Relaxed surfaces of BaCa7N4Br4 (R3m)

Miller indices refer to the conventional cell with roughly a = 7.5 Å, c = 20.9 Å. A slab's termination, or an adsorbate's site, needn't be the most stable one. Unless it was free, the lattice is the bulk crystal's, which may come from another functional.

A (01-12) slab (2 Ba, 8 Br, 14 Ca and 8 N atoms), relaxed in r2SCAN with the first 16 atoms held:
32
Lattice="7.522 0 0 0 8.2933 0 0 0 24.6803" pbc="T T F"
Ca 0 4.795 10.673
Ca 3.761 4.798 10.668
N 1.825 3.214 10.938
N 5.697 3.214 10.938
Br 1.804 7.159 10.903
Br 5.718 7.159 10.903
Ba 3.761 1.382 11.124
Ca 0 1.602 11.231
Ca 1.876 3.088 13.45
Ca 5.646 3.088 13.45
Br 0 5.523 13.565
N 0 1.455 13.717
Br 3.761 5.641 13.741
N 3.761 1.458 13.794
Ca 1.901 8.171 14.036
Ca 5.621 8.171 14.036
Br 3.761 0.704 7.669
Ca 1.888 6.41 8.035
Ca 5.634 6.41 8.035
Br 0 0.854 8.052
N 0 4.97 8.336
N 3.761 4.949 8.383
Ca 1.85 3.329 8.463
Ca 5.672 3.329 8.463
Ca 0 1.362 16.138
Ca 3.761 1.356 16.228
N 1.938 8.005 16.316
N 5.584 8.005 16.316
Ca 3.761 6.544 16.551
Br 1.925 3.697 16.738
Br 5.597 3.697 16.738
Ba 0 6.422 17.01

A (11-20) slab (3 Ba, 12 Br, 21 Ca and 12 N atoms), relaxed in r2SCAN:
48
Lattice="8.2933 0 0 1.4708 11.0994 0 0 0 27.237" pbc="T T F"
Br 6.891 8.106 7.579
Ca 6.482 0.615 8.208
Ca 6.428 5.07 8.24
N 6.446 2.809 8.474
Ba 1.458 8.656 9.505
Br 0.758 5.367 9.618
Br 5.484 11.065 9.678
N 7.972 0.002 9.963
Ca 8.136 2.477 9.964
Ca 4.928 3.105 10.063
N 5.13 5.608 10.123
Ca 5.13 7.929 10.058
Br 2.286 2.689 11.545
N 3.281 8.345 11.645
Ca 3.357 5.911 11.688
Ca 3.018 10.801 11.651
Ca 6.603 0.263 11.797
N 6.64 2.742 11.829
Ca 6.641 5.253 11.832
Br 7.433 8.291 11.781
Ca 8.208 2.42 13.618
Ba 4.763 3.029 13.618
Br 0.911 5.524 13.618
N 4.937 5.721 13.618
Ca 4.846 8.069 13.618
Ca 1.654 8.623 13.618
N 1.487 11.015 13.618
Br 5.503 10.951 13.618
Ca 6.603 0.263 15.44
N 6.64 2.742 15.408
Ca 6.641 5.253 15.405
Ca 3.357 5.911 15.549
Br 7.433 8.291 15.456
N 3.281 8.345 15.592
Ca 3.018 10.801 15.586
Br 2.286 2.689 15.692
N 5.13 5.608 17.114
Ca 4.928 3.105 17.174
Ca 5.13 7.929 17.179
N 7.972 0.002 17.274
Ca 8.136 2.477 17.273
Br 0.758 5.367 17.619
Br 5.484 11.065 17.559
Ba 1.458 8.656 17.732
N 6.446 2.809 18.763
Ca 6.482 0.615 19.029
Ca 6.428 5.07 18.997
Br 6.891 8.106 19.658

A (01-12) slab (2 Ba, 8 Br, 14 Ca and 8 N atoms), relaxed in r2SCAN with the first 16 atoms held:
32
Lattice="7.522 0 0 0 8.2933 0 0 0 24.7178" pbc="T T F"
Ca 1.876 3.088 10.682
Ca 5.646 3.088 10.682
Br 0 5.523 10.797
N 0 1.455 10.949
N 3.761 1.458 11.026
Br 3.761 5.641 10.973
Ca 1.901 8.171 11.268
Ca 5.621 8.171 11.268
Ca 0 1.387 13.45
Ca 3.761 1.384 13.454
Br 1.957 3.748 13.685
Br 5.565 3.748 13.685
N 1.936 8.096 13.719
N 5.586 8.096 13.719
Ba 0 6.264 13.905
Ca 3.761 6.484 14.012
Br 1.805 7.167 7.782
Br 5.717 7.167 7.782
Ca 0 4.716 7.985
Ba 3.761 1.474 8.096
Ca 3.761 4.768 8.142
N 1.834 3.291 8.386
N 5.688 3.291 8.386
Ca 0 1.632 8.523
Ca 1.894 7.931 16.222
Ca 5.628 7.931 16.222
N 3.761 6.246 16.3
N 0 6.207 16.452
Br 0 2.085 16.685
Ca 1.897 4.787 16.681
Ca 5.625 4.787 16.681
Br 3.761 2.118 16.855

A (0001) slab (4 Ba, 16 Br, 28 Ca and 16 N atoms), relaxed in r2SCAN with the first 24 atoms held:
64
Lattice="7.522 0 0 0 13.0285 0 0 0 29.9305" pbc="T T F"
Ca 0 0 12.831
Ca 3.761 0.005 12.83
Ca 1.885 3.254 12.83
Ca 5.637 3.254 12.83
Ca 0 6.52 12.83
Ca 3.761 6.514 12.831
Ca 1.876 9.769 12.83
Ca 5.646 9.769 12.83
Br 1.804 1.041 14.965
Br 5.718 1.041 14.965
Br 3.761 4.432 14.965
Br 1.957 7.556 14.965
Br 5.565 7.556 14.965
Br 0 10.946 14.965
Br 0 4.343 15.158
Br 3.761 10.857 15.158
Ba 3.761 2.171 17.224
Ba 0 8.686 17.224
Ca 0 2.195 17.468
Ca 1.86 5.417 17.468
Ca 5.662 5.417 17.468
Ca 3.761 8.71 17.468
Ca 1.901 11.931 17.468
Ca 5.621 11.931 17.468
Br 7.309 6.851 8.232
Br 1.521 9.867 8.209
Br 7.413 0.259 8.432
Br 3.704 2.16 8.418
Br 3.663 6.386 8.446
Ba 0.045 4.278 9.967
Ba 3.846 10.846 10.019
Ca 1.808 7.641 10.285
Ca 5.59 7.488 10.415
Ca 0.082 10.944 10.419
Ca 1.858 1.063 10.456
Ca 5.635 1.097 10.485
Ca 3.751 4.364 10.46
N 7.518 2.13 11.704
N 1.878 5.402 11.682
N 5.61 5.41 11.687
N 3.762 8.686 11.671
N 7.496 8.715 11.721
N 1.89 11.973 11.66
N 5.679 11.994 11.69
N 3.756 2.168 11.823
N 0.016 0.018 18.673
N 5.711 3.269 18.749
N 3.751 6.496 18.663
N 5.589 9.817 18.748
N 0.011 6.442 18.788
N 1.928 9.832 18.769
N 3.747 12.979 18.801
N 1.832 3.271 18.867
Ca 1.875 1.074 19.823
Ca 5.649 1.02 19.867
Ca 3.83 4.37 19.876
Ca 7.466 4.374 19.946
Ca 1.93 7.648 19.851
Ca 7.47 10.893 19.855
Ca 5.547 7.541 19.963
Ca 3.827 10.816 20.011
Br 5.619 5.262 22.022
Br 3.573 8.627 22.001
Br 5.904 12.116 22.011

A (01-15) slab (3 Ba, 12 Br, 21 Ca and 12 N atoms), relaxed in r2SCAN with the first 20 atoms held:
48
Lattice="7.522 0 0 3.761 12.9536 0 0 0 28.0983" pbc="T T F"
Ca 3.761 8.384 11.868
Ca 7.522 8.38 11.871
Ca 1.901 2.495 12.803
Ca 5.621 2.495 12.803
Br 5.718 10.417 13.092
Br 9.326 10.417 13.092
N 7.522 4.057 13.191
N 3.761 4.027 13.262
Ca 1.876 5.647 13.649
Ca 5.646 5.647 13.649
Ba 3.761 12.596 14.369
Ca 7.522 12.749 14.56
Br 7.522 7.798 14.796
N 1.936 1.377 14.986
N 5.586 1.377 14.986
Br 3.761 7.829 15.006
Ca 3.761 2.92 15.424
Ca 7.522 2.924 15.421
Ca 5.621 9.989 16.356
Ca 9.423 9.989 16.356
Br 7.522 5.977 8.048
Ca 5.724 8.099 9.282
Ca 9.321 8.099 9.282
N 3.761 9.516 9.851
N 7.522 9.583 9.875
Ca 5.633 11.04 10.238
Ca 9.411 11.04 10.238
Br 7.522 0.554 10.797
Ba 3.761 5.055 10.751
Ca 7.522 5.347 11.014
Br 3.761 0.591 11.126
N 5.659 6.784 11.343
N 9.385 6.784 11.343
Br 1.875 4.986 16.601
Br 5.647 4.986 16.601
N 7.522 11.557 16.647
N 3.761 11.557 16.75
Ca 1.964 0.118 17.284
Ca 5.558 0.118 17.284
Ca 3.761 7.425 17.959
Br 3.761 2.202 18.295
N 5.589 8.822 18.302
N 9.455 8.822 18.302
Ba 7.522 7.115 18.419
Ca 7.522 10.415 18.93
Ca 3.761 10.398 19.002
Br 5.646 12.263 20.124
Br 9.398 12.263 20.124
